Relaxed structures from a DFT study of an O vacancy near the interface of amorphous Al2O3 on amorphous InGaZn4O7

They can include metastable forms and reference structures, such as a clean host or a free molecule. Learned potentials proposed many of the starting structures, and made any amorphous part.

A periodic cell (Al52Ga11In11O154Zn44, charge +1, net moment 1 μB), relaxed in HSE06:
272
Lattice="11 0 0 0 11 0 0 0 25.5228" pbc="T T T"
Al 3.626 1.365 0.04
Zn 3.572 4.385 0.046
O 5.518 3.855 0.133
Zn 0.573 1.367 0.222
O 8.601 7.798 0.172
Al 10.667 4.603 0.305
Zn 2.237 6.96 0.327
Zn 5.093 8.645 0.364
Ga 6.652 0.534 0.456
O 7.061 9.774 0.526
Zn 10.529 7.894 0.585
In 7.586 5.84 0.653
O 3.208 8.823 0.777
Zn 8.63 2.289 1.394
O 3.005 5.624 1.408
O 6.018 7.221 1.384
O 3.974 1.876 1.692
O 10.436 1.556 1.831
O 7.789 3.982 2.027
O 6.889 1.365 2.073
O 10.866 4.486 2.087
O 0.876 7.591 2.124
In 7.76 8.47 2.095
In 5.741 3.202 2.257
Zn 4.473 6.535 2.369
O 8.63 6.579 2.513
Zn 1.374 5.688 2.568
Zn 2.381 8.903 2.635
Zn 10.756 10.896 2.811
O 9.561 9.355 2.935
Ga 3.069 0.968 3.05
O 1.705 10.69 3.014
Zn 0.342 2.804 3.152
O 4.889 4.884 3.29
In 8.949 4.832 3.618
Zn 10.524 7.725 3.598
O 3.815 7.916 3.621
O 6.97 9.593 3.613
O 4.423 0.027 3.838
Zn 6.328 0.655 3.839
O 2.192 2.463 3.783
O 5.581 2.552 4.348
O 1.976 5.468 4.438
Zn 5.307 8.949 4.441
In 3.455 3.868 4.628
Ga 8.652 10.012 4.579
O 10.222 3.409 4.675
O 10.286 0.158 4.785
Zn 5.773 5.721 4.824
O 0.946 8.383 4.893
O 9.977 6.302 5
Zn 2.63 7.316 5.087
O 7.684 0.423 5.346
O 7.598 5.024 5.27
Zn 0.992 10.318 5.293
O 6.359 7.373 5.553
Zn 4.279 0.477 5.724
In 0.402 4.836 5.73
O 8.948 8.617 5.74
Zn 9.43 1.544 5.936
Ga 8.135 6.864 5.894
O 4.659 4.644 6.076
O 2.431 0.238 6.219
In 6.465 3.225 6.179
O 5.106 9.748 6.199
In 10.741 7.932 6.623
O 1.822 3.598 6.676
O 3.263 7.74 6.857
Zn 6.648 10.815 6.912
O 5.39 1.466 7.019
Zn 1.539 1.677 7.042
O 8.202 2.458 7.144
Zn 5.343 8.136 7.231
O 0.58 6.162 7.419
O 0.741 9.502 7.459
Zn 2.795 9.599 7.459
O 10.718 1.481 7.598
O 8.768 6.931 7.715
Zn 4.703 5.125 7.966
O 6.272 4.05 8.188
Zn 2.347 6.795 8.244
Ga 1.987 3.849 8.531
O 5.623 6.764 8.538
O 6.788 9.665 8.456
Zn 4.256 1.194 8.579
Zn 9.716 2.865 8.551
Zn 0.053 10.847 8.657
Zn 7.01 2.373 8.803
Zn 7.324 5.636 8.838
O 2.58 2.136 8.903
O 3.858 10.313 8.936
Zn 10.269 5.724 8.96
O 3.137 5.132 9.118
In 8.345 8.526 9.141
O 8.803 4.478 9.347
O 0.414 4.021 9.427
O 9.525 10.133 9.713
O 5.702 1.414 9.94
O 2.376 7.757 9.86
O 8.576 2.05 10.087
Zn 5.724 10.251 10.099
O 10.48 7.131 10.269
O 1.194 10.974 10.261
O 7.56 7.1 10.413
Zn 5.549 7.286 10.402
In 2.873 9.624 10.704
Ga 8.58 0.379 10.835
In 2.166 1.7 10.982
Ga 8.438 3.689 11.111
Ga 1.115 7.272 11.069
Zn 3.495 5.108 11.228
O 4.785 8.849 11.255
Ga 5.419 2.476 11.4
O 6.623 3.896 11.383
Zn 0.421 4.413 11.388
Zn 10.811 9.987 11.406
O 7.192 10.395 11.392
O 3.721 3.187 11.514
Zn 9.011 6.96 11.719
O 3.492 0.325 11.843
O 9.611 4.949 11.849
O 4.965 6.147 11.949
O 1.731 5.776 12.057
O 1.212 8.819 12.055
O 9.805 0.427 12.188
O 0.752 2.672 12.158
O 9.412 8.636 12.67
Zn 6.479 5.304 12.798
O 8.489 2.648 12.896
Zn 4.749 7.85 12.987
Zn 7.769 9.585 13.043
O 5.644 1.65 13.148
Ga 10.217 1.984 13.12
Al 4.134 0.54 13.44
O 7.998 6.217 13.662
Zn 0.038 8.576 13.697
Zn 9.678 5.287 13.799
O 3.026 7.537 13.892
Al 2.029 6.076 14.021
Ga 7.136 2.44 14.11
Zn 4.337 3.255 14.093
Zn 1.599 2.711 14.15
O 0.251 6.664 14.24
O 6.326 8.28 14.176
O 3.215 1.666 14.327
O 2.77 4.448 14.25
O 0.239 1.265 14.41
O 10.563 3.747 14.398
O 6.21 4.078 14.383
O 4.24 9.985 14.351
O 7.204 10.606 14.631
O 1.253 9.628 14.86
Al 7.586 7.301 15.011
Al 2.871 8.922 14.952
Al 5.788 9.732 15.287
Al 0.39 0.021 15.547
O 7.795 1.891 15.765
O 9.063 7.842 15.831
O 9.726 10.448 15.924
Al 8.129 0.185 15.971
O 1.86 6.018 16.003
Al 10.764 3.783 16.113
Al 5.917 4.744 16.108
O 4.415 5.714 16.051
Al 0.216 6.695 16.056
O 4.59 3.25 16.192
Al 2.987 4.456 16.156
O 1.505 3.282 16.271
O 6.979 6.343 16.38
O 5.314 0.141 16.574
O 10.095 5.432 16.59
O 3.208 8.414 16.602
O 6.358 8.883 16.752
Al 9.77 8.989 16.912
O 0.891 0.551 17.065
Al 4.809 1.758 17.111
O 7.377 4.131 17.066
O 0.345 8.176 17.061
O 9.855 2.872 17.239
Al 3.538 6.51 17.423
Al 1.608 2.01 17.521
Al 7.96 2.503 17.534
Al 8.496 5.44 17.489
O 7.732 0.032 17.716
Al 1.926 8.635 17.812
O 3.092 4.748 17.945
Al 6.453 7.499 17.895
O 3.259 1.51 17.952
Al 6.075 10.258 18
O 6.136 2.292 18.219
O 5.049 6.58 18.484
O 2.43 7.202 18.641
O 9.473 9.411 18.603
O 7.853 6.66 18.731
O 1.085 2.953 18.919
O 2.129 10.002 18.852
O 8.798 1.9 19.084
Al 10.194 3.079 19.08
O 9.17 4.596 19.08
O 6.018 8.842 19.135
Al 8.931 0.126 19.223
O 5.019 0.101 19.34
Al 3.255 0.302 19.255
Al 2.477 4.186 19.467
Al 5.66 3.056 19.706
Al 9.914 8.294 19.89
O 3.885 3.107 20.104
O 6.39 4.656 20.064
O 1.116 5.294 20.072
Al 8.045 5.455 20.101
Al 5.146 5.934 20.12
O 0.64 8.338 20.173
O 10.602 0.21 20.286
Al 2.008 6.953 20.342
Al 1.079 10.089 20.428
O 7.705 10.878 20.509
Al 5.028 8.644 20.592
O 3.537 5.579 20.661
O 2.359 0.371 20.792
Al 6.054 0.35 20.859
O 10.522 3.028 20.93
O 3.292 8.333 20.986
O 5.843 2.07 21.152
O 5.828 7.148 21.229
O 9.175 8.975 21.342
Al 0.559 4.354 21.422
Al 10.732 1.424 21.655
O 5.278 9.985 21.674
Al 4.193 2.642 21.85
O 8.523 5.702 21.821
O 2.166 3.754 22.059
O 1.82 6.64 22.147
Al 8.407 10.479 22.127
Al 8.99 7.424 22.213
O 0.857 10.05 22.38
O 9.217 1.116 22.479
Al 3.253 5.34 22.529
Al 2.309 0.306 22.578
O 3.915 1.145 22.752
O 4.688 4.084 22.812
Al 2.949 8.077 22.755
O 1.042 1.607 22.929
O 10.752 4.856 22.931
O 6.845 0.314 22.976
Al 5.93 7.222 23.127
O 7.602 7.867 23.11
O 4.174 6.833 23.202
O 10.435 7.548 23.218
O 7.574 3.436 23.278
Al 8.934 4.674 23.276
Al 5.051 10.571 23.384
Al 7.892 1.69 23.476
O 3.218 9.856 23.483
Al 0.788 6.37 23.641
Al 10.715 9.299 23.552
O 9.024 9.882 23.746
Al 1.631 3.258 23.778
Al 6.032 4.196 23.98
O 2.246 5.098 24.094
O 5.723 8.888 24.084
O 6.552 5.843 24.169
O 1.88 7.911 24.209
Al 7.729 8.914 24.553
O 3.002 2.743 24.762
O 5.043 0.426 25.062
O 0.365 3.173 25.076
O 9.064 4.792 25.058
Al 2.14 9.591 25.051
O 7.998 1.534 25.206
O 0.312 9.555 25.218
O 0.319 6.179 25.404
O 2.183 0.339 25.508

A periodic cell (Al52Ga11In11O154Zn44), relaxed in HSE06:
272
Lattice="11 0 0 0 11 0 0 0 25.5228" pbc="T T T"
O 2.169 0.317 -0.002
Al 3.61 1.345 0.039
Zn 3.576 4.388 0.026
O 5.529 3.898 0.149
Zn 0.55 1.339 0.181
O 8.566 7.771 0.163
Al 10.693 4.591 0.32
Zn 2.251 6.967 0.344
Zn 10.523 7.911 0.421
Zn 5.088 8.643 0.358
Ga 6.642 0.511 0.474
In 7.581 5.832 0.648
O 7.009 9.743 0.554
O 3.199 8.84 0.761
Zn 8.618 2.297 1.401
O 3.003 5.612 1.415
O 6.013 7.206 1.399
O 3.962 1.868 1.691
O 10.43 1.557 1.822
O 7.778 3.985 2.046
O 6.87 1.363 2.087
O 10.873 4.485 2.104
O 0.87 7.606 2.089
In 7.75 8.46 2.094
In 5.728 3.202 2.254
Zn 4.468 6.526 2.368
O 8.652 6.59 2.538
Zn 1.369 5.706 2.561
Zn 2.371 8.903 2.602
Zn 10.719 10.902 2.794
O 9.54 9.362 2.94
Ga 3.06 0.967 3.047
O 1.684 10.687 3.046
Zn 0.335 2.802 3.146
O 4.878 4.879 3.299
Zn 10.496 7.7 3.534
In 8.941 4.83 3.628
O 3.8 7.916 3.613
O 6.959 9.582 3.622
O 4.405 0.022 3.843
Zn 6.312 0.647 3.844
O 2.181 2.454 3.79
O 5.561 2.547 4.351
O 1.963 5.467 4.438
Zn 5.297 8.937 4.437
In 3.443 3.864 4.626
Ga 8.64 10.004 4.585
O 10.214 3.406 4.676
O 10.274 0.157 4.782
Zn 5.762 5.713 4.831
O 0.927 8.381 4.864
O 9.965 6.309 5.013
Zn 2.614 7.318 5.075
Zn 1.025 10.328 5.179
O 7.587 5.017 5.276
O 7.671 0.417 5.35
O 6.347 7.365 5.557
Zn 4.258 0.462 5.732
In 0.39 4.835 5.731
O 8.924 8.624 5.77
Zn 9.417 1.53 5.941
Ga 8.124 6.86 5.902
O 4.643 4.637 6.081
O 2.405 0.22 6.212
In 6.449 3.216 6.18
O 5.095 9.737 6.195
In 10.742 7.939 6.59
O 1.801 3.585 6.675
O 3.243 7.729 6.85
Zn 6.634 10.804 6.912
O 5.371 1.456 7.021
Zn 1.517 1.661 7.038
O 8.187 2.451 7.146
Zn 5.317 8.129 7.231
O 0.559 6.162 7.417
O 0.735 9.458 7.506
Zn 2.756 9.586 7.463
O 10.699 1.468 7.603
O 8.733 6.909 7.725
Zn 4.687 5.118 7.97
O 6.258 4.045 8.187
Zn 2.323 6.79 8.242
Ga 1.973 3.835 8.53
O 5.604 6.759 8.54
O 6.772 9.659 8.458
Zn 4.239 1.182 8.583
Zn 9.703 2.859 8.554
Zn 0.038 10.83 8.656
Zn 6.994 2.37 8.807
Zn 7.314 5.631 8.833
O 2.559 2.119 8.896
O 3.839 10.299 8.928
Zn 10.253 5.722 8.961
O 3.119 5.123 9.113
In 8.332 8.516 9.133
O 8.79 4.47 9.349
O 0.4 4.012 9.427
O 9.505 10.125 9.709
O 5.686 1.407 9.939
O 2.369 7.736 9.867
O 8.561 2.043 10.084
Zn 5.711 10.244 10.102
O 10.465 7.118 10.281
O 1.18 10.964 10.261
O 7.548 7.098 10.415
Zn 5.538 7.276 10.406
In 2.857 9.612 10.699
Ga 8.568 0.374 10.834
In 2.15 1.689 10.983
Ga 8.425 3.678 11.115
Ga 1.103 7.261 11.075
Zn 3.482 5.099 11.238
O 4.772 8.843 11.25
Ga 5.405 2.467 11.405
O 6.609 3.887 11.376
Zn 0.41 4.398 11.392
Zn 10.791 9.971 11.404
O 7.176 10.401 11.393
O 3.705 3.176 11.489
Zn 8.992 6.958 11.733
O 3.482 0.313 11.835
O 9.601 4.93 11.851
O 4.955 6.14 11.953
O 1.719 5.764 12.056
O 1.205 8.813 12.051
O 9.802 0.429 12.175
O 0.738 2.656 12.164
O 9.411 8.653 12.66
Zn 6.471 5.29 12.8
O 8.468 2.631 12.902
Zn 4.743 7.849 12.989
Zn 7.756 9.587 13.042
Ga 10.199 1.974 13.132
O 5.629 1.637 13.15
Al 4.118 0.533 13.434
O 8.001 6.232 13.63
Zn 0.031 8.59 13.701
Zn 9.67 5.278 13.801
O 3.016 7.535 13.887
Al 2.014 6.07 14.03
Ga 7.126 2.416 14.129
Zn 4.325 3.244 14.122
O 6.346 8.319 14.132
Zn 1.574 2.692 14.161
O 2.75 4.433 14.239
O 0.227 6.673 14.217
O 3.192 1.66 14.309
O 0.203 1.241 14.429
O 10.55 3.731 14.399
O 6.201 4.063 14.372
O 4.236 9.986 14.355
O 7.221 10.638 14.629
O 1.25 9.63 14.863
Al 7.58 7.311 14.99
Al 2.866 8.916 14.958
Al 5.798 9.762 15.271
Al 0.373 0.005 15.579
O 7.808 1.888 15.785
O 9.055 7.831 15.845
Al 8.136 0.178 16.002
O 4.367 5.7 16.025
O 1.815 6.004 15.974
Al 0.182 6.713 16.037
O 9.722 10.418 15.984
Al 10.765 3.783 16.117
Al 5.904 4.767 16.091
O 4.595 3.247 16.194
Al 2.96 4.458 16.152
O 1.499 3.269 16.27
O 6.869 6.361 16.28
O 5.335 0.162 16.574
O 10.092 5.426 16.565
O 3.192 8.399 16.601
O 6.374 8.902 16.717
O 7.39 4.152 17.034
Al 9.733 8.957 16.992
O 0.892 0.566 17.078
Al 4.833 1.776 17.142
O 0.331 8.173 17.065
O 9.847 2.904 17.263
Al 3.542 6.5 17.427
Al 1.616 2.017 17.546
Al 7.963 2.523 17.544
Al 8.544 5.391 17.526
O 7.746 0.013 17.745
Al 6.444 7.479 17.823
Al 1.911 8.621 17.825
O 3.073 4.747 17.934
O 3.272 1.515 17.955
Al 6.086 10.253 17.994
O 6.167 2.321 18.23
O 5.058 6.555 18.45
O 7.86 6.671 18.59
O 2.438 7.191 18.639
O 9.466 9.378 18.697
O 2.155 10.001 18.837
O 1.097 2.966 18.934
O 8.796 1.907 19.099
Al 10.195 3.099 19.108
O 9.215 4.651 19.107
O 5.989 8.824 19.091
Al 3.283 0.297 19.244
O 5.052 0.112 19.332
Al 8.957 0.123 19.262
Al 2.517 4.202 19.487
Al 5.755 3.117 19.729
Al 9.881 8.272 20.047
O 3.955 3.134 20.093
O 6.479 4.716 20.054
O 1.139 5.299 20.08
Al 8.214 5.7 20.14
Al 5.197 5.933 20.097
O 0.653 8.34 20.148
O 10.644 0.267 20.256
Al 2.004 6.968 20.338
Al 1.088 10.098 20.411
O 3.576 5.583 20.644
Al 5.033 8.65 20.573
O 7.735 10.822 20.552
O 2.389 0.392 20.765
Al 6.084 0.354 20.859
O 10.529 3.04 20.944
O 3.302 8.339 20.976
O 5.895 2.079 21.148
O 5.848 7.167 21.2
Al 0.585 4.353 21.425
O 9.503 9.184 21.609
Al 10.738 1.434 21.657
O 5.292 9.988 21.662
Al 4.237 2.645 21.834
O 8.498 5.598 21.942
O 2.204 3.75 22.04
O 1.842 6.635 22.142
Al 9.02 7.356 22.137
Al 8.403 10.497 22.208
O 0.927 10.058 22.343
Al 2.331 0.309 22.546
O 9.228 1.138 22.511
Al 3.287 5.341 22.509
O 3.94 1.146 22.733
Al 2.973 8.071 22.744
O 4.717 4.085 22.813
O 1.059 1.612 22.923
O 6.83 0.339 22.986
O 10.812 4.803 22.969
O 7.632 7.929 23.013
Al 5.971 7.232 23.084
O 4.211 6.834 23.17
O 10.428 7.492 23.249
Al 8.977 4.618 23.318
O 7.576 3.416 23.355
Al 10.609 9.304 23.357
Al 5.057 10.578 23.374
Al 7.893 1.685 23.517
O 3.241 9.855 23.476
Al 0.816 6.362 23.643
Al 1.645 3.264 23.765
O 8.962 9.951 23.871
Al 6.052 4.223 23.985
O 2.284 5.088 24.083
O 5.75 8.878 24.079
O 6.564 5.878 24.178
O 1.931 7.874 24.21
Al 7.702 8.898 24.541
O 3.015 2.729 24.753
Al 2.112 9.576 24.995
O 5.037 0.419 25.067
O 0.395 3.164 25.093
O 9.084 4.76 25.102
O 0.292 9.542 25.067
O 7.997 1.508 25.244
O 0.349 6.16 25.411

A periodic cell (Al52Ga11In11O155Zn44), relaxed in r2SCAN:
273
Lattice="11 0 0 0 11 0 0 0 25.5228" pbc="T T T"
O 2.171 0.342 0.031
Zn 3.568 4.422 0.046
Al 3.615 1.371 0.071
Zn 0.529 1.32 0.219
O 5.529 3.95 0.168
O 8.552 7.759 0.16
Al 10.667 4.577 0.348
Zn 2.223 6.988 0.422
Zn 10.506 7.915 0.421
Zn 5.088 8.652 0.387
Ga 6.647 0.517 0.528
O 7.011 9.749 0.59
In 7.548 5.822 0.651
O 3.211 8.857 0.816
Zn 8.616 2.314 1.444
O 6.007 7.205 1.427
O 2.985 5.605 1.454
O 3.96 1.893 1.724
O 10.412 1.555 1.849
O 6.875 1.379 2.139
O 7.757 3.998 2.066
O 10.843 4.467 2.139
O 0.874 7.608 2.086
In 7.748 8.456 2.119
In 5.701 3.21 2.281
Zn 4.46 6.525 2.388
Zn 1.342 5.694 2.592
O 8.703 6.609 2.561
Zn 2.363 8.904 2.659
Zn 10.727 10.895 2.818
O 9.54 9.367 2.954
O 1.674 10.685 3.049
Ga 3.049 0.958 3.064
Zn 0.33 2.777 3.173
O 4.869 4.885 3.331
Zn 10.478 7.681 3.524
In 8.943 4.827 3.642
O 3.796 7.906 3.635
O 6.949 9.581 3.655
O 2.156 2.436 3.812
O 4.405 10.983 3.824
Zn 6.31 0.623 3.858
O 5.48 2.517 4.392
O 1.946 5.458 4.451
Zn 5.266 8.953 4.452
Ga 8.644 10.013 4.604
O 10.196 3.364 4.709
In 3.429 3.842 4.674
O 10.281 0.16 4.802
Zn 5.732 5.759 4.844
O 0.924 8.367 4.841
O 9.959 6.297 5.042
Zn 2.604 7.291 5.083
O 7.561 5.021 5.276
Zn 1.01 10.311 5.254
O 7.666 0.434 5.358
O 6.352 7.39 5.578
Zn 4.31 0.536 5.7
In 0.378 4.814 5.758
O 8.924 8.633 5.795
Zn 9.437 1.576 5.912
Ga 8.126 6.861 5.919
O 4.646 4.666 6.103
O 2.458 0.247 6.177
In 6.456 3.243 6.179
O 5.059 9.761 6.214
In 10.753 7.934 6.6
O 1.847 3.578 6.66
O 3.271 7.721 6.834
Zn 6.651 10.793 6.916
O 5.413 1.459 7.045
Zn 1.537 1.65 7.019
O 8.211 2.475 7.133
Zn 5.369 8.156 7.257
O 0.587 6.156 7.433
O 0.781 9.513 7.419
Zn 2.851 9.6 7.392
O 10.722 1.485 7.584
O 8.752 6.885 7.734
Zn 4.689 5.112 7.987
O 6.257 4.032 8.21
Zn 2.364 6.781 8.221
O 6.769 9.596 8.425
Zn 9.717 2.867 8.532
Ga 1.989 3.827 8.523
O 5.602 6.751 8.539
Zn 4.246 1.175 8.573
Zn 0.062 10.839 8.622
Zn 7 2.334 8.774
O 2.576 2.111 8.89
Zn 7.307 5.617 8.853
Zn 10.251 5.715 8.941
O 3.865 10.289 8.919
O 3.125 5.117 9.134
In 8.364 8.495 9.167
O 8.8 4.464 9.334
O 0.406 3.997 9.409
O 9.533 10.137 9.679
O 2.357 7.724 9.841
O 5.699 1.382 9.927
O 8.57 2.031 10.051
Zn 5.705 10.217 10.068
O 10.422 7.144 10.24
O 1.176 10.961 10.239
O 7.531 7.06 10.424
Zn 5.527 7.269 10.396
In 2.852 9.596 10.68
Ga 8.571 0.367 10.81
In 2.146 1.687 10.977
Ga 1.071 7.252 11.037
Ga 8.424 3.664 11.091
Zn 3.466 5.103 11.221
O 4.772 8.832 11.247
O 6.602 3.899 11.326
O 7.193 10.34 11.329
Ga 5.412 2.468 11.373
Zn 0.41 4.379 11.37
Zn 10.798 9.985 11.395
O 3.708 3.179 11.518
Zn 8.977 6.93 11.739
O 3.483 0.298 11.807
O 9.607 4.92 11.83
O 4.941 6.13 11.939
O 1.695 5.757 12.023
O 1.19 8.799 12.024
O 9.783 0.413 12.18
O 0.722 2.645 12.164
O 9.39 8.636 12.64
O 8.437 2.614 12.848
Zn 6.472 5.293 12.757
Zn 4.75 7.831 12.981
Zn 7.742 9.583 13.015
O 5.625 1.613 13.109
Ga 10.171 1.973 13.139
Al 4.122 0.509 13.407
O 8.004 6.218 13.598
Zn 0.007 8.555 13.662
Zn 9.657 5.244 13.782
O 3.007 7.497 13.843
Zn 4.29 3.249 14.017
Al 1.98 6.049 14.003
Ga 7.098 2.413 14.088
Zn 1.563 2.643 14.14
O 6.358 8.32 14.106
O 2.69 4.398 14.201
O 0.193 6.639 14.187
O 3.188 1.631 14.285
O 6.173 4.065 14.31
O 4.235 9.958 14.327
O 0.188 1.209 14.423
O 10.473 3.669 14.388
O 7.208 10.653 14.59
O 1.241 9.572 14.805
Al 2.865 8.878 14.913
Al 7.595 7.302 14.961
Al 5.803 9.759 15.252
Al 0.367 10.934 15.533
O 7.784 1.901 15.736
O 9.098 7.765 15.843
O 9.702 10.385 15.941
Al 8.141 0.195 15.959
Al 5.88 4.77 16.03
O 4.321 5.671 15.975
O 1.775 5.98 15.95
Al 0.128 6.699 16.022
O 4.554 3.234 16.105
Al 10.713 3.714 16.109
Al 2.925 4.414 16.106
O 1.456 3.203 16.243
O 6.796 6.379 16.207
O 5.303 0.153 16.555
O 10.081 5.366 16.559
O 3.197 8.351 16.554
O 6.459 8.936 16.698
O 0.966 0.404 17.043
O 7.379 4.149 16.973
Al 9.731 8.947 16.989
Al 4.796 1.788 17.071
O 0.338 8.17 17.067
O 9.832 2.786 17.264
Al 3.514 6.465 17.38
Al 1.564 1.922 17.501
Al 7.887 2.498 17.527
Al 8.53 5.368 17.522
O 7.734 0.124 17.717
Al 6.411 7.47 17.771
Al 1.944 8.614 17.796
O 3.255 1.545 17.931
O 3.037 4.701 17.893
Al 6.1 10.287 17.981
O 6.087 2.373 18.181
O 5.027 6.536 18.402
O 7.774 6.619 18.538
O 2.439 7.16 18.622
O 9.45 9.472 18.656
O 2.419 9.923 18.842
O 1.055 2.874 18.901
O 5.915 8.837 19.043
Al 10.131 3.067 19.119
O 9.205 4.636 19.08
Al 3.364 0.361 19.231
O 8.639 2.003 19.154
O 5.122 0.173 19.337
Al 8.931 0.223 19.283
Al 2.437 4.065 19.384
Al 5.723 3.135 19.715
O 3.902 3.146 20.095
O 6.447 4.73 20.06
O 1.149 5.204 20.063
Al 8.22 5.697 20.125
Al 5.188 5.97 20.07
O 0.761 8.304 20.115
Al 10.057 8.647 20.082
O 10.503 0.344 20.238
Al 2.001 6.817 20.305
O 9.296 7.136 20.441
Al 5.017 8.72 20.562
Al 1.759 9.699 20.567
O 7.729 10.804 20.582
O 3.572 5.679 20.673
O 2.53 0.338 20.799
Al 6.101 0.394 20.9
O 10.506 3.055 20.946
O 3.208 8.514 21.014
O 5.86 2.117 21.156
O 5.801 7.232 21.178
Al 0.585 4.324 21.451
Al 10.698 1.426 21.618
O 9.595 9.256 21.7
O 5.273 10.03 21.682
Al 4.201 2.681 21.854
O 8.421 5.59 21.994
O 2.205 3.732 22.076
O 1.818 6.657 22.144
Al 9.037 7.346 22.176
Al 8.421 10.527 22.245
O 1.1 9.909 22.358
Al 3.292 5.38 22.525
Al 2.353 0.335 22.592
O 9.223 1.171 22.563
O 3.939 1.194 22.8
O 4.702 4.131 22.816
Al 2.924 8.114 22.807
O 1.039 1.571 22.905
O 6.822 0.365 23.008
O 10.804 4.806 22.979
O 7.63 7.993 22.972
Al 5.964 7.28 23.072
O 4.194 6.898 23.158
Al 8.958 4.607 23.324
O 10.431 7.493 23.293
O 7.542 3.422 23.384
Al 10.634 9.313 23.364
Al 5.07 10.601 23.417
Al 7.884 1.703 23.568
O 3.286 9.872 23.56
Al 0.815 6.355 23.678
Al 1.639 3.26 23.795
O 8.972 9.973 23.918
Al 6.036 4.262 23.987
O 2.278 5.107 24.095
O 5.769 8.899 24.11
O 6.534 5.927 24.175
O 1.924 7.868 24.275
Al 7.704 8.913 24.553
O 3.015 2.757 24.786
O 5.049 0.443 25.111
O 0.379 3.15 25.11
O 9.064 4.747 25.114
O 0.3 9.57 25.086
Al 2.126 9.593 25.054
O 7.998 1.519 25.293
O 0.33 6.144 25.442
